Relaxed structures from a DFT study of the etch step (*GeH)(*Si)2Si(OH) + H2O(g) → (*Si)2Si(OH)2 + *GeH2 (H2O breaking the Si-Ge dimer bond) on Si0.5Ge0.5(100)-(2×1), with one H on each dimer atom

They can include metastable forms, forms that only their symmetry keeps from distorting, and reference structures, such as a clean host or a free molecule. Many lattices were held, and may come from another functional. Learned potentials proposed many of the starting structures, and made any amorphous part.

A slab (28 Ge, 24 H, 1 O and 28 Si atoms), relaxed in r2SCAN+rVV10 with the first 32 atoms held:
81
Lattice="11.0667 0 0 0 11.0667 0 0 0 25" pbc="T T F"
H 3.598 0.842 6.015
H 9.121 0.841 6.005
H 4.704 1.916 6.021
H 10.257 1.954 6.036
H 0.807 3.582 6.037
H 6.372 3.599 6.016
H 1.93 4.685 6.029
H 7.483 4.721 6.046
H 9.133 6.326 6.044
H 3.584 6.371 6
H 4.724 7.489 6.036
H 10.237 7.505 6.044
H 0.831 9.102 6.049
H 6.342 9.119 6.042
H 1.928 10.234 6.016
H 7.467 10.225 6.018
Ge 2.767 0 6.959
Ge 8.3 0 6.959
Si 0 2.767 6.959
Ge 5.533 2.767 6.959
Ge 2.767 5.533 6.959
Si 8.3 5.533 6.959
Si 0 8.3 6.959
Si 5.533 8.3 6.959
Si 1.383 1.383 8.343
Ge 6.917 1.383 8.343
Si 4.15 4.15 8.343
Ge 9.683 4.15 8.343
Si 1.383 6.917 8.343
Si 6.917 6.917 8.343
Ge 4.15 9.683 8.343
Ge 9.683 9.683 8.343
Si 2.723 2.807 9.675
Si 0.053 5.514 9.706
Ge 5.533 5.534 9.729
Ge 2.754 8.279 9.746
Si 8.257 8.3 9.689
Si 5.548 11.047 9.719
Ge 11.064 0.046 9.765
Ge 8.333 2.742 9.793
Ge 4.113 1.382 10.995
Ge 9.667 6.903 10.996
Si 1.366 4.125 11.135
Si 6.935 4.165 11.07
Si 1.397 9.703 11.063
Si 9.715 1.399 11.238
Ge 4.16 6.919 11.232
Ge 6.903 9.664 11.174
Ge 5.535 2.772 12.375
Si 8.278 5.544 12.368
Ge 11.057 8.33 12.379
Si 2.766 11.048 12.371
Si 0.04 2.762 12.583
Ge 2.726 5.486 12.625
Ge 8.34 11.054 12.643
Si 5.538 8.304 12.653
Si 1.449 1.281 13.83
Ge 6.824 1.426 13.945
Ge 9.635 4.236 13.862
Si 6.987 6.835 13.856
Ge 1.287 6.981 13.944
Si 9.779 9.614 13.934
Si 4.08 9.766 13.852
Ge 4.222 4.071 13.961
Si 4.988 0.446 15.126
Si 6.061 5.077 15.126
Ge 8.793 7.782 15.139
Ge 2.267 8.869 15.146
Si 0.512 10.588 15.108
Ge 3.252 2.171 15.159
Ge 7.773 3.319 15.167
Si 10.522 6.05 15.152
H 5.342 0.033 16.516
H 5.725 5.487 16.521
H 10.86 5.647 16.549
H 2.824 2.518 16.602
H 8.189 2.975 16.62
H 8.361 8.151 16.575
H 2.669 8.531 16.599
O 0.215 10.971 16.695
H 10.63 0.59 16.87

A slab (28 Ge, 24 H, 1 O and 28 Si atoms), relaxed in r2SCAN+rVV10 with the first 32 atoms held:
81
Lattice="11.0667 0 0 0 11.0667 0 0 0 25" pbc="T T F"
H 3.598 0.842 6.015
H 9.121 0.841 6.005
H 4.704 1.916 6.021
H 10.257 1.954 6.036
H 0.807 3.582 6.037
H 6.372 3.599 6.016
H 1.93 4.685 6.029
H 7.483 4.721 6.046
H 9.133 6.326 6.044
H 3.584 6.371 6
H 4.724 7.489 6.036
H 10.237 7.505 6.044
H 0.831 9.102 6.049
H 6.342 9.119 6.042
H 1.928 10.234 6.016
H 7.467 10.225 6.018
Ge 2.767 0 6.959
Ge 8.3 0 6.959
Si 0 2.767 6.959
Ge 5.533 2.767 6.959
Ge 2.767 5.533 6.959
Si 8.3 5.533 6.959
Si 0 8.3 6.959
Si 5.533 8.3 6.959
Si 1.383 1.383 8.343
Ge 6.917 1.383 8.343
Si 4.15 4.15 8.343
Ge 9.683 4.15 8.343
Si 1.383 6.917 8.343
Si 6.917 6.917 8.343
Ge 4.15 9.683 8.343
Ge 9.683 9.683 8.343
Si 2.723 2.807 9.674
Si 0.053 5.515 9.705
Ge 5.532 5.534 9.728
Ge 2.754 8.278 9.746
Si 8.258 8.3 9.689
Si 5.548 11.047 9.719
Ge 11.064 0.046 9.765
Ge 8.331 2.742 9.794
Ge 4.114 1.385 10.994
Ge 9.668 6.903 10.996
Si 1.366 4.126 11.133
Si 6.934 4.166 11.072
Si 1.398 9.703 11.063
Si 9.716 1.4 11.238
Ge 4.161 6.919 11.232
Ge 6.907 9.665 11.173
Ge 5.535 2.773 12.378
Si 8.28 5.544 12.369
Ge 11.057 8.33 12.378
Si 2.771 11.046 12.367
Si 0.039 2.766 12.581
Ge 2.724 5.487 12.622
Ge 8.341 11.056 12.645
Si 5.544 8.303 12.651
Si 1.451 1.281 13.819
Si 4.087 9.766 13.846
Ge 6.829 1.432 13.947
Ge 9.635 4.236 13.864
Si 6.992 6.837 13.856
Ge 1.292 6.986 13.941
Si 9.776 9.609 13.933
Ge 4.223 4.078 13.962
Si 4.994 0.444 15.122
Si 6.066 5.079 15.126
Ge 8.798 7.779 15.144
Ge 2.269 8.882 15.13
Si 0.495 10.6 15.091
Ge 3.257 2.167 15.15
Ge 7.776 3.321 15.173
Si 10.529 6.049 15.151
H 5.338 0.033 16.515
H 5.725 5.493 16.519
H 10.869 5.647 16.547
H 2.819 2.499 16.599
H 8.185 2.981 16.625
H 8.365 8.15 16.579
H 2.672 8.542 16.578
O 0.008 11.041 16.615
H 0.624 0.497 17.136

A slab (28 Ge, 26 H, 2 O and 28 Si atoms), relaxed in r2SCAN+rVV10 with the first 32 atoms held:
84
Lattice="11.0667 0 0 0 11.0667 0 0 0 25" pbc="T T F"
H 3.598 0.842 6.015
H 9.121 0.841 6.005
H 4.704 1.916 6.021
H 10.257 1.954 6.036
H 0.807 3.582 6.037
H 6.372 3.599 6.016
H 1.93 4.685 6.029
H 7.483 4.721 6.046
H 9.133 6.326 6.044
H 3.584 6.371 6
H 4.724 7.489 6.036
H 10.237 7.505 6.044
H 0.831 9.102 6.049
H 6.342 9.119 6.042
H 1.928 10.234 6.016
H 7.467 10.225 6.018
Ge 2.767 0 6.959
Ge 8.3 0 6.959
Si 0 2.767 6.959
Ge 5.533 2.767 6.959
Ge 2.767 5.533 6.959
Si 8.3 5.533 6.959
Si 0 8.3 6.959
Si 5.533 8.3 6.959
Si 1.383 1.383 8.343
Ge 6.917 1.383 8.343
Si 4.15 4.15 8.343
Ge 9.683 4.15 8.343
Si 1.383 6.917 8.343
Si 6.917 6.917 8.343
Ge 4.15 9.683 8.343
Ge 9.683 9.683 8.343
Si 2.72 2.811 9.673
Si 0.052 5.518 9.705
Ge 5.531 5.534 9.729
Ge 2.753 8.277 9.746
Si 8.259 8.301 9.689
Si 5.549 11.048 9.718
Ge 11.065 0.045 9.767
Ge 8.333 2.74 9.794
Ge 4.114 1.388 10.988
Ge 9.667 6.904 10.998
Si 1.364 4.13 11.133
Si 6.935 4.165 11.071
Si 1.395 9.699 11.067
Si 9.716 1.397 11.241
Ge 4.158 6.919 11.233
Ge 6.908 9.664 11.172
Ge 5.534 2.773 12.377
Si 8.279 5.544 12.368
Ge 11.056 8.325 12.391
Si 2.775 11.047 12.359
Si 0.034 2.773 12.58
Ge 2.72 5.489 12.628
Si 5.547 8.3 12.646
Ge 8.343 11.05 12.649
Si 1.457 1.29 13.805
Si 4.096 9.768 13.836
Ge 6.833 1.434 13.946
Ge 9.641 4.249 13.868
Si 6.995 6.84 13.854
Ge 4.225 4.08 13.962
Ge 1.283 6.976 13.961
Si 9.77 9.6 13.95
Si 4.998 0.444 15.118
Ge 3.26 2.166 15.146
Si 6.07 5.081 15.123
Ge 2.277 8.883 15.114
Si 0.512 10.603 15.065
Ge 7.782 3.324 15.17
Si 10.518 6.054 15.183
Ge 8.786 7.776 15.17
H 5.336 0.034 16.512
H 5.727 5.49 16.517
H 2.812 2.49 16.597
H 8.189 2.979 16.622
H 10.861 5.611 16.563
H 8.305 8.147 16.584
H 2.697 8.577 16.569
O 0.097 11.063 16.625
H 0.613 0.724 16.99
H 10.981 9.325 17.532
O 10.948 8.357 17.589
H 0.776 8.099 17.832

A slab (28 Ge, 26 H, 2 O and 28 Si atoms), relaxed in r2SCAN+rVV10 with the first 32 atoms held:
84
Lattice="11.0667 0 0 0 11.0667 0 0 0 25" pbc="T T F"
H 3.598 0.842 6.015
H 9.121 0.841 6.005
H 4.704 1.916 6.021
H 10.257 1.954 6.036
H 0.807 3.582 6.037
H 6.372 3.599 6.016
H 1.93 4.685 6.029
H 7.483 4.721 6.046
H 9.133 6.326 6.044
H 3.584 6.371 6
H 4.724 7.489 6.036
H 10.237 7.505 6.044
H 0.831 9.102 6.049
H 6.342 9.119 6.042
H 1.928 10.234 6.016
H 7.467 10.225 6.018
Ge 2.767 0 6.959
Ge 8.3 0 6.959
Si 0 2.767 6.959
Ge 5.533 2.767 6.959
Ge 2.767 5.533 6.959
Si 8.3 5.533 6.959
Si 0 8.3 6.959
Si 5.533 8.3 6.959
Si 1.383 1.383 8.343
Ge 6.917 1.383 8.343
Si 4.15 4.15 8.343
Ge 9.683 4.15 8.343
Si 1.383 6.917 8.343
Si 6.917 6.917 8.343
Ge 4.15 9.683 8.343
Ge 9.683 9.683 8.343
Si 2.729 2.786 9.676
Si 0.048 5.528 9.705
Ge 5.528 5.54 9.726
Ge 2.755 8.277 9.749
Si 8.281 8.292 9.688
Si 5.532 11.054 9.719
Ge 11.061 0.05 9.768
Ge 8.33 2.745 9.791
Ge 4.086 1.351 11.039
Ge 9.701 6.928 11.04
Si 1.363 4.121 11.093
Si 6.931 4.169 11.066
Si 1.396 9.706 11.065
Ge 6.913 9.666 11.122
Si 9.711 1.406 11.239
Ge 4.158 6.919 11.239
Ge 5.521 2.777 12.369
Si 8.279 5.554 12.363
Si 2.722 11.007 12.442
Ge 0.03 8.378 12.452
Si 0.044 2.791 12.556
Ge 2.696 5.462 12.591
Si 5.574 8.328 12.609
Ge 8.308 11.055 12.609
Si 1.417 1.32 13.84
Si 6.992 6.853 13.84
Ge 6.815 1.436 13.931
Ge 4.206 4.078 13.948
Ge 9.637 4.253 13.856
Si 9.725 9.646 13.937
Si 4.129 9.736 13.863
Ge 1.313 6.952 13.965
Si 4.992 0.451 15.131
Ge 7.741 3.349 15.142
Si 6.045 5.102 15.099
Ge 8.786 7.791 15.146
Si 11.041 0.044 15.214
Ge 3.25 2.177 15.158
Si 10.519 6.061 15.167
Ge 3.056 8.091 15.224
H 4.141 6.999 15.355
H 9.845 1.893 15.819
O 10.156 1.051 16.171
O 0.795 10.147 16.264
H 5.35 0.056 16.525
H 5.746 5.475 16.512
H 2.836 2.522 16.609
H 8.143 3.02 16.603
H 10.841 5.65 16.564
H 8.342 8.151 16.579
H 2.719 8.502 16.654
H 1.216 10.588 17.009

A slab (28 Ge, 26 H, 2 O and 28 Si atoms), relaxed in r2SCAN+rVV10 with the first 32 atoms held:
84
Lattice="11.0667 0 0 0 11.0667 0 0 0 25" pbc="T T F"
H 3.598 0.842 6.015
H 9.121 0.841 6.005
H 4.704 1.916 6.021
H 10.257 1.954 6.036
H 0.807 3.582 6.037
H 6.372 3.599 6.016
H 1.93 4.685 6.029
H 7.483 4.721 6.046
H 9.133 6.326 6.044
H 3.584 6.371 6
H 4.724 7.489 6.036
H 10.237 7.505 6.044
H 0.831 9.102 6.049
H 6.342 9.119 6.042
H 1.928 10.234 6.016
H 7.467 10.225 6.018
Ge 2.767 0 6.959
Ge 8.3 0 6.959
Si 0 2.767 6.959
Ge 5.533 2.767 6.959
Ge 2.767 5.533 6.959
Si 8.3 5.533 6.959
Si 0 8.3 6.959
Si 5.533 8.3 6.959
Si 1.383 1.383 8.343
Ge 6.917 1.383 8.343
Si 4.15 4.15 8.343
Ge 9.683 4.15 8.343
Si 1.383 6.917 8.343
Si 6.917 6.917 8.343
Ge 4.15 9.683 8.343
Ge 9.683 9.683 8.343
Si 2.723 2.807 9.674
Si 0.053 5.515 9.706
Ge 5.533 5.533 9.728
Ge 2.754 8.279 9.746
Si 8.259 8.3 9.689
Si 5.548 11.046 9.719
Ge 11.064 0.046 9.766
Ge 8.334 2.741 9.793
Ge 4.113 1.382 10.992
Ge 9.668 6.903 10.997
Si 1.365 4.123 11.133
Si 6.938 4.165 11.07
Si 1.397 9.703 11.065
Si 9.716 1.399 11.24
Ge 4.162 6.92 11.23
Ge 6.908 9.664 11.173
Ge 5.539 2.77 12.372
Si 8.28 5.544 12.37
Ge 11.056 8.331 12.382
Si 2.766 11.051 12.369
Si 0.04 2.763 12.586
Ge 2.725 5.487 12.617
Ge 8.343 11.053 12.647
Si 5.545 8.302 12.651
Si 1.441 1.274 13.831
Si 4.085 9.765 13.841
Ge 6.834 1.435 13.948
Ge 4.232 4.082 13.948
Ge 9.635 4.235 13.866
Si 6.992 6.837 13.858
Ge 1.288 6.976 13.941
Si 9.778 9.611 13.94
Si 4.989 0.449 15.112
Ge 3.254 2.179 15.131
Si 6.068 5.077 15.126
Ge 8.797 7.781 15.148
Ge 2.263 8.879 15.115
Si 0.488 10.597 15.122
Ge 7.78 3.321 15.182
Si 10.524 6.047 15.156
H 5.316 0.043 16.515
H 5.714 5.485 16.518
H 2.844 2.535 16.585
H 8.186 2.978 16.633
H 10.867 5.645 16.551
H 8.361 8.149 16.582
H 2.689 8.526 16.563
O 0.057 11.011 16.65
H 0.812 0.068 17.265
H 3.015 0.724 17.852
H 2.829 10.271 17.888
O 2.391 0.035 18.112

A slab (28 Ge, 26 H, 2 O and 28 Si atoms), relaxed in r2SCAN+rVV10 with the first 32 atoms held:
84
Lattice="11.0667 0 0 0 11.0667 0 0 0 25" pbc="T T F"
H 3.598 0.842 6.015
H 9.121 0.841 6.005
H 4.704 1.916 6.021
H 10.257 1.954 6.036
H 0.807 3.582 6.037
H 6.372 3.599 6.016
H 1.93 4.685 6.029
H 7.483 4.721 6.046
H 9.133 6.326 6.044
H 3.584 6.371 6
H 4.724 7.489 6.036
H 10.237 7.505 6.044
H 0.831 9.102 6.049
H 6.342 9.119 6.042
H 1.928 10.234 6.016
H 7.467 10.225 6.018
Ge 2.767 0 6.959
Ge 8.3 0 6.959
Si 0 2.767 6.959
Ge 5.533 2.767 6.959
Ge 2.767 5.533 6.959
Si 8.3 5.533 6.959
Si 0 8.3 6.959
Si 5.533 8.3 6.959
Si 1.383 1.383 8.343
Ge 6.917 1.383 8.343
Si 4.15 4.15 8.343
Ge 9.683 4.15 8.343
Si 1.383 6.917 8.343
Si 6.917 6.917 8.343
Ge 4.15 9.683 8.343
Ge 9.683 9.683 8.343
Si 2.722 2.81 9.673
Si 0.053 5.516 9.706
Ge 5.531 5.534 9.729
Ge 2.752 8.278 9.746
Si 8.259 8.3 9.689
Si 5.55 11.047 9.718
Ge 11.065 0.045 9.766
Ge 8.332 2.74 9.793
Ge 4.114 1.385 10.987
Ge 9.668 6.904 10.998
Si 1.365 4.129 11.135
Si 6.935 4.165 11.069
Si 1.395 9.7 11.067
Si 9.716 1.399 11.239
Ge 4.157 6.918 11.232
Ge 6.908 9.664 11.172
Ge 5.533 2.773 12.375
Si 8.28 5.542 12.366
Ge 11.059 8.324 12.391
Si 2.773 11.047 12.361
Si 0.034 2.772 12.58
Ge 2.717 5.492 12.63
Si 5.541 8.303 12.644
Ge 8.341 11.055 12.646
Si 1.456 1.289 13.809
Si 6.986 6.836 13.846
Si 4.084 9.764 13.839
Ge 6.828 1.434 13.944
Ge 9.638 4.246 13.868
Si 9.774 9.608 13.941
Ge 4.222 4.08 13.959
Ge 1.289 6.985 13.969
Si 4.996 0.439 15.116
Ge 3.26 2.166 15.148
Si 6.066 5.08 15.123
Ge 8.787 7.774 15.142
Ge 2.278 8.882 15.139
Si 0.512 10.6 15.071
Ge 7.778 3.323 15.17
Si 10.522 6.051 15.177
H 5.339 0.028 16.51
H 5.728 5.496 16.516
H 2.815 2.492 16.598
H 8.182 2.982 16.624
H 10.839 5.618 16.566
H 8.304 8.145 16.563
H 2.702 8.572 16.583
O 0.056 11.062 16.621
H 0.594 0.683 17.027
H 10.984 9.358 17.526
O 0.02 8.396 17.603
H 10.269 8.091 18.008

A slab (28 Ge, 26 H, 2 O and 28 Si atoms), relaxed in r2SCAN+rVV10 with the first 32 atoms held:
84
Lattice="11.0667 0 0 0 11.0667 0 0 0 25" pbc="T T F"
H 3.598 0.842 6.015
H 9.121 0.841 6.005
H 4.704 1.916 6.021
H 10.257 1.954 6.036
H 0.807 3.582 6.037
H 6.372 3.599 6.016
H 1.93 4.685 6.029
H 7.483 4.721 6.046
H 9.133 6.326 6.044
H 3.584 6.371 6
H 4.724 7.489 6.036
H 10.237 7.505 6.044
H 0.831 9.102 6.049
H 6.342 9.119 6.042
H 1.928 10.234 6.016
H 7.467 10.225 6.018
Ge 2.767 0 6.959
Ge 8.3 0 6.959
Si 0 2.767 6.959
Ge 5.533 2.767 6.959
Ge 2.767 5.533 6.959
Si 8.3 5.533 6.959
Si 0 8.3 6.959
Si 5.533 8.3 6.959
Si 1.383 1.383 8.343
Ge 6.917 1.383 8.343
Si 4.15 4.15 8.343
Ge 9.683 4.15 8.343
Si 1.383 6.917 8.343
Si 6.917 6.917 8.343
Ge 4.15 9.683 8.343
Ge 9.683 9.683 8.343
Si 2.722 2.81 9.673
Si 0.052 5.517 9.706
Ge 5.532 5.532 9.728
Ge 2.753 8.277 9.746
Si 8.26 8.3 9.689
Si 5.55 11.047 9.717
Ge 11.064 0.045 9.766
Ge 8.331 2.741 9.792
Ge 4.115 1.387 10.987
Ge 9.669 6.905 10.998
Si 1.365 4.128 11.134
Si 6.935 4.164 11.071
Si 1.396 9.7 11.065
Si 9.716 1.4 11.238
Ge 4.158 6.917 11.232
Ge 6.908 9.664 11.171
Ge 5.535 2.773 12.378
Si 8.281 5.542 12.366
Ge 11.061 8.325 12.389
Si 2.774 11.048 12.359
Si 0.035 2.771 12.581
Ge 2.718 5.491 12.629
Si 5.542 8.303 12.643
Ge 8.342 11.055 12.645
Si 1.457 1.289 13.809
Si 6.987 6.836 13.846
Si 4.087 9.766 13.836
Ge 6.832 1.433 13.947
Ge 9.639 4.246 13.868
Si 9.775 9.608 13.94
Ge 4.222 4.079 13.961
Ge 1.291 6.985 13.964
Si 4.997 0.44 15.116
Ge 3.261 2.165 15.149
Si 6.067 5.081 15.124
Ge 8.789 7.773 15.141
Ge 2.281 8.882 15.135
Si 0.514 10.599 15.07
Ge 7.779 3.324 15.173
Si 10.524 6.052 15.175
H 5.338 0.027 16.509
H 5.729 5.497 16.517
H 2.817 2.487 16.6
H 8.182 2.986 16.628
H 10.842 5.623 16.565
H 8.309 8.143 16.564
H 2.706 8.57 16.578
O 0.058 11.06 16.619
H 0.61 0.665 17.032
H 10.973 9.359 17.533
O 0.012 8.397 17.617
H 10.242 8.086 17.976

A slab (28 Ge, 26 H, 2 O and 28 Si atoms), relaxed in r2SCAN+rVV10 with the first 32 atoms held:
84
Lattice="11.0667 0 0 0 11.0667 0 0 0 25" pbc="T T F"
H 3.598 0.842 6.015
H 9.121 0.841 6.005
H 4.704 1.916 6.021
H 10.257 1.954 6.036
H 0.807 3.582 6.037
H 6.372 3.599 6.016
H 1.93 4.685 6.029
H 7.483 4.721 6.046
H 9.133 6.326 6.044
H 3.584 6.371 6
H 4.724 7.489 6.036
H 10.237 7.505 6.044
H 0.831 9.102 6.049
H 6.342 9.119 6.042
H 1.928 10.234 6.016
H 7.467 10.225 6.018
Ge 2.767 0 6.959
Ge 8.3 0 6.959
Si 0 2.767 6.959
Ge 5.533 2.767 6.959
Ge 2.767 5.533 6.959
Si 8.3 5.533 6.959
Si 0 8.3 6.959
Si 5.533 8.3 6.959
Si 1.383 1.383 8.343
Ge 6.917 1.383 8.343
Si 4.15 4.15 8.343
Ge 9.683 4.15 8.343
Si 1.383 6.917 8.343
Si 6.917 6.917 8.343
Ge 4.15 9.683 8.343
Ge 9.683 9.683 8.343
Si 2.729 2.787 9.675
Si 0.047 5.528 9.704
Ge 5.533 5.534 9.727
Ge 2.757 8.276 9.747
Si 8.278 8.293 9.687
Si 5.535 11.053 9.719
Ge 11.059 0.051 9.768
Ge 8.331 2.744 9.793
Ge 4.093 1.357 11.036
Ge 9.694 6.925 11.035
Si 1.357 4.116 11.092
Si 6.935 4.169 11.071
Si 1.396 9.704 11.059
Ge 6.919 9.671 11.128
Si 9.71 1.404 11.243
Ge 4.161 6.917 11.234
Ge 5.528 2.776 12.375
Si 8.283 5.551 12.371
Ge 0.023 8.376 12.439
Si 2.723 11.013 12.43
Si 0.039 2.79 12.564
Ge 2.706 5.45 12.58
Si 5.579 8.322 12.607
Ge 8.316 11.051 12.625
Si 1.428 1.323 13.834
Si 6.988 6.847 13.844
Si 4.138 9.75 13.842
Ge 6.823 1.439 13.943
Ge 4.21 4.078 13.95
Ge 9.625 4.238 13.869
Ge 1.296 6.928 13.931
Si 9.746 9.641 13.949
Si 4.99 0.457 15.13
Si 6.05 5.09 15.102
Ge 8.789 7.784 15.143
Si 11.011 0.112 15.217
Ge 3.248 2.182 15.162
Ge 7.756 3.338 15.167
Si 10.516 6.046 15.163
Ge 2.98 8.152 15.185
H 4.024 7.12 15.645
O 9.997 1.279 15.794
H 5.343 0.043 16.52
H 5.718 5.495 16.499
H 2.46 8.724 16.523
H 1.227 9.8 16.511
H 2.83 2.527 16.608
H 8.103 3.052 16.645
H 10.861 5.652 16.56
H 8.352 8.14 16.581
O 0.613 10.544 16.575
H 9.621 1.119 16.666

A slab (28 Ge, 26 H, 2 O and 28 Si atoms), relaxed in r2SCAN+rVV10 with the first 32 atoms held:
84
Lattice="11.0667 0 0 0 11.0667 0 0 0 25" pbc="T T F"
H 3.598 0.842 6.015
H 9.121 0.841 6.005
H 4.704 1.916 6.021
H 10.257 1.954 6.036
H 0.807 3.582 6.037
H 6.372 3.599 6.016
H 1.93 4.685 6.029
H 7.483 4.721 6.046
H 9.133 6.326 6.044
H 3.584 6.371 6
H 4.724 7.489 6.036
H 10.237 7.505 6.044
H 0.831 9.102 6.049
H 6.342 9.119 6.042
H 1.928 10.234 6.016
H 7.467 10.225 6.018
Ge 2.767 0 6.959
Ge 8.3 0 6.959
Si 0 2.767 6.959
Ge 5.533 2.767 6.959
Ge 2.767 5.533 6.959
Si 8.3 5.533 6.959
Si 0 8.3 6.959
Si 5.533 8.3 6.959
Si 1.383 1.383 8.343
Ge 6.917 1.383 8.343
Si 4.15 4.15 8.343
Ge 9.683 4.15 8.343
Si 1.383 6.917 8.343
Si 6.917 6.917 8.343
Ge 4.15 9.683 8.343
Ge 9.683 9.683 8.343
Si 2.732 2.784 9.675
Si 0.05 5.528 9.703
Ge 5.526 5.541 9.727
Ge 2.755 8.278 9.75
Si 8.282 8.291 9.687
Si 5.534 11.052 9.718
Ge 11.061 0.05 9.767
Ge 8.327 2.746 9.789
Ge 4.089 1.348 11.039
Ge 9.704 6.929 11.038
Si 1.367 4.121 11.088
Si 6.933 4.173 11.064
Si 1.398 9.708 11.064
Ge 6.914 9.662 11.123
Si 9.709 1.406 11.235
Ge 4.158 6.921 11.241
Ge 5.523 2.78 12.365
Si 8.284 5.554 12.361
Ge 0.035 8.376 12.45
Si 2.722 11.008 12.446
Si 0.044 2.793 12.546
Ge 2.701 5.458 12.589
Si 5.574 8.328 12.614
Ge 8.311 11.051 12.607
Si 1.416 1.335 13.83
Ge 9.641 4.247 13.848
Si 6.991 6.845 13.84
Ge 6.811 1.429 13.924
Ge 4.208 4.071 13.95
Si 9.736 9.648 13.938
Si 4.128 9.737 13.871
Ge 1.317 6.947 13.961
Si 4.985 0.456 15.134
Ge 7.759 3.341 15.132
Si 6.05 5.088 15.1
Ge 8.79 7.785 15.136
Si 0.015 0.037 15.211
Ge 3.242 2.179 15.163
Si 10.523 6.051 15.159
Ge 3.07 8.073 15.215
H 4.151 6.97 15.301
H 9.336 1.314 15.961
O 1.086 10.306 16.175
O 10.17 0.928 16.252
H 5.357 0.065 16.525
H 5.753 5.463 16.512
H 2.828 2.531 16.607
H 8.163 2.995 16.59
H 10.842 5.644 16.558
H 8.353 8.14 16.575
H 2.755 8.429 16.666
H 0.734 9.899 16.973

A slab (28 Ge, 26 H, 2 O and 28 Si atoms), relaxed in r2SCAN+rVV10 with the first 32 atoms held:
84
Lattice="11.0667 0 0 0 11.0667 0 0 0 25" pbc="T T F"
H 3.598 0.842 6.015
H 9.121 0.841 6.006
H 4.704 1.916 6.021
H 10.257 1.954 6.036
H 0.807 3.582 6.037
H 6.372 3.599 6.017
H 1.93 4.685 6.029
H 7.483 4.721 6.046
H 9.133 6.326 6.044
H 3.584 6.371 6
H 4.724 7.488 6.036
H 10.237 7.505 6.044
H 0.831 9.102 6.049
H 6.342 9.119 6.042
H 1.928 10.234 6.017
H 7.467 10.225 6.018
Ge 2.767 0 6.959
Ge 8.3 0 6.959
Si 0 2.767 6.959
Ge 5.533 2.767 6.959
Ge 2.767 5.533 6.959
Si 8.3 5.533 6.959
Si 0 8.3 6.959
Si 5.533 8.3 6.959
Si 1.383 1.383 8.343
Ge 6.917 1.383 8.343
Si 4.15 4.15 8.343
Ge 9.683 4.15 8.343
Si 1.383 6.917 8.343
Si 6.917 6.917 8.343
Ge 4.15 9.683 8.343
Ge 9.683 9.683 8.343
Si 2.729 2.787 9.676
Si 0.048 5.528 9.704
Ge 5.53 5.537 9.729
Ge 2.755 8.276 9.749
Si 8.281 8.29 9.689
Si 5.533 11.052 9.717
Ge 11.059 0.05 9.768
Ge 8.329 2.745 9.791
Ge 4.09 1.353 11.036
Ge 9.698 6.922 11.039
Si 1.36 4.121 11.094
Si 6.934 4.17 11.07
Si 1.395 9.705 11.063
Ge 6.912 9.665 11.123
Si 9.711 1.408 11.239
Ge 4.157 6.918 11.24
Ge 5.523 2.778 12.372
Si 8.284 5.549 12.372
Ge 0.029 8.37 12.447
Si 2.725 11.008 12.435
Si 0.039 2.796 12.559
Ge 2.694 5.462 12.592
Si 5.574 8.324 12.611
Ge 8.305 11.054 12.606
Si 1.425 1.327 13.824
Si 6.984 6.844 13.842
Ge 6.822 1.44 13.933
Ge 4.208 4.082 13.949
Ge 9.632 4.242 13.871
Si 9.721 9.637 13.926
Si 4.127 9.738 13.858
Ge 1.308 6.949 13.965
Si 4.993 0.453 15.122
Si 6.053 5.085 15.106
Ge 8.783 7.783 15.14
Si 11.024 0.071 15.166
Ge 3.25 2.179 15.155
Ge 7.761 3.336 15.16
Si 10.518 6.053 15.17
Ge 3.025 8.118 15.226
H 4.11 7.041 15.437
O 10.104 1.252 15.868
O 0.714 10.23 16.317
H 5.347 0.054 16.518
H 9.409 0.982 16.477
H 5.733 5.479 16.509
H 2.829 2.508 16.609
H 8.112 3.024 16.634
H 10.842 5.655 16.571
H 8.341 8.152 16.574
H 2.633 8.578 16.628
H 1.378 10.665 16.862
